Relaxed structures: P63/mcm Y5Ge3(0001) on F-43m InAs(111)A

1 cell of Y5Ge3(0001) on 4 of InAs(111)A, with [2-1-10] along [10-1]; the film is strained by +1.6% and +1.6% in the plane and −1.0% along its normal. The learned potential PET-MAD placed the film on the substrate, for up to three pairs of terminations. DFT then relaxed up to 6 Å on each side of the interface, with the rest of the substrate held and the rest of the film rigid, and the same atoms of each slab alone.

The interface (28 As, 12 Ge, 28 In and 20 Y atoms), relaxed in r2SCAN+rVV10:
88
Lattice="8.6093 0 0 -4.3047 7.4559 0 0 0 50.4" pbc="T T F"
As 4.307 2.415 7.587
As -2.089 6.244 7.586
As 2.097 6.245 7.586
In 2.574 3.971 8.763
In 6.053 3.959 8.755
In 4.309 6.977 8.754
In 0.003 7.455 8.751
As 0 0.017 11.346
As -2.137 3.715 11.35
As 2.136 3.714 11.352
As 0 7.451 11.381
In 2.167 1.229 12.235
In 6.443 1.23 12.235
In -0.002 4.984 12.236
In 4.304 4.97 12.245
As 2.152 1.243 14.87
As 6.457 1.243 14.87
As 0 4.971 14.87
As 4.305 4.971 14.87
In 0 2.485 15.749
In 4.305 2.485 15.749
In -2.152 6.213 15.749
In 2.152 6.213 15.749
As 0 2.485 18.385
As 4.305 2.485 18.385
As -2.152 6.213 18.385
As 2.152 6.213 18.385
In 0 0 19.264
In 4.305 0 19.264
In -2.152 3.728 19.264
In 2.152 3.728 19.264
As 0 0 21.9
As 4.305 0 21.9
As -2.152 3.728 21.9
As 2.152 3.728 21.9
In 2.152 1.243 22.779
In 6.457 1.243 22.779
In 0 4.971 22.779
In 4.305 4.971 22.779
As 2.152 1.243 25.415
As 6.457 1.243 25.415
As 0 4.971 25.415
As 4.305 4.971 25.415
In -0.006 2.471 26.279
In 4.324 2.484 26.251
In 2.144 6.222 26.26
In -2.153 6.208 26.364
As 4.658 2.851 28.813
As 0.06 2.19 28.942
As 1.801 6.388 28.901
As -2.089 6.278 28.998
In 2.215 3.788 29.138
In 3.932 0.682 30.09
In 4.146 6.835 30.137
In -1.638 3.933 30.254
Y 0.684 1.913 31.702
Y 0.978 5.958 31.709
As 3.038 3.833 31.765
Ge -1.741 6.773 33.447
Ge 6.867 0.936 33.472
Y 4.071 1.85 33.462
Y 4.106 5.827 33.527
Y -1.433 3.883 33.675
Ge 1.633 3.875 33.9
Y 0.864 1.266 35.062
Y 0.854 6.472 35.076
Ge -0.055 3.86 36.602
Ge 3.486 0.946 36.702
Y 6.217 2.036 36.72
Y 3.078 3.855 36.654
Y -2.38 5.707 36.738
Ge 3.483 6.785 36.692
Y 0.882 1.378 38.281
Y 0.882 6.349 38.281
Y 4.118 2.012 39.844
Y -1.285 3.864 39.845
Y 4.12 5.715 39.843
Ge 6.865 0.962 39.866
Ge 1.839 3.862 39.864
Ge -1.744 6.765 39.869
Y 0.878 1.378 41.572
Y 0.88 6.346 41.571
Ge 3.581 1.082 42.777
Ge -0.219 3.862 42.781
Ge 3.58 6.639 42.778
Y 6.356 1.835 42.876
Y 2.842 3.861 42.869
Y -2.254 5.895 42.875

The strained slab of P63/mcm Y5Ge3(0001) alone (12 Ge and 20 Y atoms), relaxed in r2SCAN+rVV10:
32
Lattice="8.6093 0 0 -4.3047 7.4559 0 0 0 24" pbc="T T F"
Y 0.929 1.377 6.511
Y 0.991 6.311 6.511
Ge 6.968 0.913 7.912
Ge 1.877 3.853 7.913
Ge -1.64 6.796 7.888
Y 4.174 1.953 8.316
Y -1.154 3.863 8.288
Y 4.188 5.749 8.289
Y 0.965 1.384 9.653
Y 0.981 6.345 9.653
Ge 3.603 0.965 11.246
Ge 0.024 3.86 11.235
Ge 3.596 6.769 11.236
Y 6.336 2.029 11.328
Y 3.158 3.864 11.329
Y -2.271 5.702 11.314
Y 0.967 1.371 12.858
Y 0.966 6.342 12.858
Ge 6.95 0.955 14.443
Y 4.203 2.005 14.421
Y -1.2 3.857 14.422
Ge 1.924 3.856 14.441
Y 4.205 5.708 14.42
Ge -1.659 6.758 14.446
Y 0.963 1.371 16.149
Y 0.964 6.34 16.148
Ge 3.665 1.075 17.354
Ge -0.135 3.856 17.358
Y 2.927 3.854 17.446
Ge 3.665 6.632 17.355
Y 6.441 1.828 17.453
Y -2.169 5.888 17.451

The interface (28 As, 12 Ge, 28 In and 20 Y atoms), relaxed in r2SCAN+rVV10:
88
Lattice="8.6093 0 0 -4.3047 7.4559 0 0 0 50.4" pbc="T T F"
As 4.307 2.415 7.262
As -2.089 6.244 7.261
As 2.097 6.245 7.261
In 2.574 3.971 8.438
In 6.053 3.959 8.43
In 4.309 6.977 8.429
In 0.003 7.455 8.426
As 0 0.017 11.021
As -2.137 3.715 11.025
As 2.136 3.714 11.027
As 0 7.451 11.056
In 2.167 1.229 11.91
In 6.443 1.23 11.91
In -0.002 4.984 11.91
In 4.304 4.97 11.92
As 2.152 1.243 14.545
As 6.457 1.243 14.545
As 0 4.971 14.545
As 4.305 4.971 14.545
In 0 2.485 15.424
In 4.305 2.485 15.424
In -2.152 6.213 15.424
In 2.152 6.213 15.424
As 0 2.485 18.06
As 4.305 2.485 18.06
As -2.152 6.213 18.06
As 2.152 6.213 18.06
In 0 0 18.939
In 4.305 0 18.939
In -2.152 3.728 18.939
In 2.152 3.728 18.939
As 0 0 21.575
As 4.305 0 21.575
As -2.152 3.728 21.575
As 2.152 3.728 21.575
In 2.152 1.243 22.454
In 6.457 1.243 22.454
In 0 4.971 22.454
In 4.305 4.971 22.454
As 2.152 1.243 25.09
As 6.457 1.243 25.09
As 0 4.971 25.09
As 4.305 4.971 25.09
In 2.157 6.227 25.924
In 0.021 2.475 25.982
In 4.303 2.482 25.997
In -2.146 6.195 26.053
In 1.462 3.817 28.298
As -0.585 1.291 28.387
As 2.373 6.474 28.567
As 4.083 2.57 28.675
As -1.889 5.816 28.763
In 6.65 3.138 29.596
In 4.485 0.064 29.683
In 1.444 0.658 29.896
Y 4.152 5.03 30.256
As 0.939 3.542 30.951
Y 3.279 2.043 32.081
Y -0.9 5.758 32.088
Y 6.623 0.333 32.157
Ge 6.007 3.186 32.223
Ge 1.005 0.085 32.485
Ge 2.003 5.034 32.495
Y 0.135 2.762 33.58
Y 4.545 5.083 33.738
Ge 7.836 0.215 35.225
Y 2.35 0.194 35.262
Y 5.495 2.028 35.313
Ge 2.751 3.11 35.305
Ge -1.5 4.739 35.339
Y 1.215 5.837 35.307
Y 0.144 2.68 36.891
Y 4.45 5.164 36.891
Y 6.561 0.19 38.423
Y 3.397 2.024 38.425
Y -0.915 5.821 38.425
Ge 1.099 0.16 38.476
Ge 6.101 3.113 38.477
Ge 1.852 4.763 38.478
Y 0.143 2.676 39.948
Y 4.447 5.165 40.259
Y 2.288 0.126 41.44
Y 5.47 2.101 41.437
Y 1.286 5.811 41.436
Ge 7.816 0.329 41.592
Ge 2.648 3.038 41.587
Ge -1.42 4.663 41.588
Y 0.145 2.681 43.032

The strained slab of P63/mcm Y5Ge3(0001) alone (12 Ge and 20 Y atoms), relaxed in r2SCAN+rVV10:
32
Lattice="8.6093 0 0 -4.3047 7.4559 0 0 0 25.6" pbc="T T F"
Y 4.446 5.193 6.603
Ge 1.109 0.1 8.027
Ge 6.014 3.174 8.003
Ge 1.928 4.843 8.025
Y 6.643 0.278 8.251
Y 3.306 2.08 8.251
Y -0.899 5.756 8.264
Y 0.149 2.704 9.469
Y 4.455 5.183 9.722
Ge 7.814 0.24 11.198
Ge 2.744 3.113 11.203
Ge -1.492 4.764 11.206
Y 1.224 5.834 11.249
Y 2.325 0.217 11.252
Y 5.518 2.066 11.251
Y 0.152 2.701 12.808
Y 4.457 5.186 12.808
Y 6.568 0.212 14.34
Y 3.404 2.045 14.341
Y -0.908 5.842 14.342
Ge 1.106 0.182 14.393
Ge 6.108 3.134 14.393
Ge 1.859 4.784 14.395
Y 0.15 2.698 15.864
Y 4.454 5.186 16.175
Y 2.295 0.148 17.357
Y 5.478 2.123 17.354
Y 1.293 5.833 17.353
Ge 7.824 0.35 17.508
Ge 2.655 3.059 17.504
Ge -1.412 4.685 17.505
Y 0.152 2.703 18.949

The interface (28 As, 12 Ge, 28 In and 20 Y atoms), relaxed in r2SCAN+rVV10:
88
Lattice="8.6093 0 0 -4.3047 7.4559 0 0 0 50.4" pbc="T T F"
As 4.307 2.415 7.232
As -2.089 6.244 7.231
As 2.097 6.245 7.231
In 2.574 3.971 8.408
In 6.053 3.959 8.4
In 4.309 6.977 8.399
In 0.003 7.455 8.396
As 0 0.017 10.991
As -2.137 3.715 10.996
As 2.136 3.714 10.998
As 0 7.451 11.026
In 2.167 1.229 11.88
In 6.443 1.23 11.88
In -0.002 4.984 11.881
In 4.304 4.97 11.89
As 2.152 1.243 14.515
As 6.457 1.243 14.515
As 0 4.971 14.515
As 4.305 4.971 14.515
In 0 2.485 15.394
In 4.305 2.485 15.394
In -2.152 6.213 15.394
In 2.152 6.213 15.394
As 0 2.485 18.03
As 4.305 2.485 18.03
As -2.152 6.213 18.03
As 2.152 6.213 18.03
In 0 0 18.909
In 4.305 0 18.909
In -2.152 3.728 18.909
In 2.152 3.728 18.909
As 0 0 21.545
As 4.305 0 21.545
As -2.152 3.728 21.545
As 2.152 3.728 21.545
In 2.152 1.243 22.424
In 6.457 1.243 22.424
In 0 4.971 22.424
In 4.305 4.971 22.424
As 2.152 1.243 25.06
As 6.457 1.243 25.06
As 0 4.971 25.06
As 4.305 4.971 25.06
In -0.021 2.469 25.849
In 4.304 2.482 25.94
In 2.172 6.247 25.942
In -2.145 6.197 25.979
As -0.064 2.379 28.434
As 4.217 2.465 28.608
As -1.919 6.037 28.64
As 2.38 6.498 28.589
In 2.038 3.937 28.86
In 0.446 0.03 29.639
In 6.427 3.552 29.651
In 0.12 7.45 29.701
As 0.843 3.87 31.18
Y 3.224 2.308 31.841
Y 6.556 0.399 32.222
Ge 1.035 0.318 32.3
Ge 5.993 3.239 32.338
Y -0.938 5.914 32.259
Ge 1.856 5.121 32.907
Y 0.044 2.835 33.658
Y 4.528 5.346 33.658
Y 2.237 0.429 35.261
Y 5.392 2.233 35.281
Ge 2.649 3.361 35.303
Ge 7.725 0.408 35.368
Ge -1.624 4.944 35.403
Y 1.082 6.062 35.462
Y 0.038 2.873 36.945
Y 4.343 5.357 36.946
Y 6.44 0.387 38.452
Y 3.295 2.203 38.46
Y -1.012 6.025 38.459
Ge 0.984 0.386 38.557
Ge 6.027 3.298 38.562
Ge 1.722 4.932 38.559
Y 0.039 2.866 40.137
Y 4.345 5.359 40.138
Y 2.235 0.386 41.582
Y 5.401 2.213 41.58
Y 1.096 6.018 41.575
Ge 7.837 0.383 41.907
Ge 2.599 3.405 41.893
Ge -1.705 4.82 41.899
Y 0.038 2.875 43.254
Y 4.339 5.352 43.254

The strained slab of P63/mcm Y5Ge3(0001) alone (12 Ge and 20 Y atoms), relaxed in r2SCAN+rVV10:
32
Lattice="8.6093 0 0 -4.3047 7.4559 0 0 0 24" pbc="T T F"
Ge 1.116 0.353 6.584
Y 6.628 0.357 6.558
Y 3.208 2.332 6.558
Ge 5.965 3.158 6.607
Ge 1.656 5.012 6.585
Y -1.101 5.831 6.551
Y 0.049 2.837 7.796
Y 4.341 5.33 7.796
Y 2.223 0.354 9.542
Y 1.103 5.971 9.54
Ge 7.719 0.358 9.581
Y 5.412 2.201 9.557
Ge 2.663 3.277 9.581
Ge -1.644 4.891 9.57
Y 0.042 2.841 11.153
Y 4.347 5.325 11.154
Y 6.444 0.355 12.66
Y 3.299 2.171 12.668
Y -1.008 5.993 12.667
Ge 0.988 0.354 12.765
Ge 6.031 3.266 12.771
Ge 1.725 4.9 12.767
Y 0.042 2.834 14.345
Y 4.348 5.327 14.346
Y 2.239 0.354 15.79
Y 5.404 2.181 15.788
Y 1.099 5.986 15.784
Ge 7.84 0.351 16.115
Ge 2.603 3.373 16.101
Ge -1.701 4.788 16.107
Y 0.041 2.843 17.462
Y 4.343 5.32 17.462
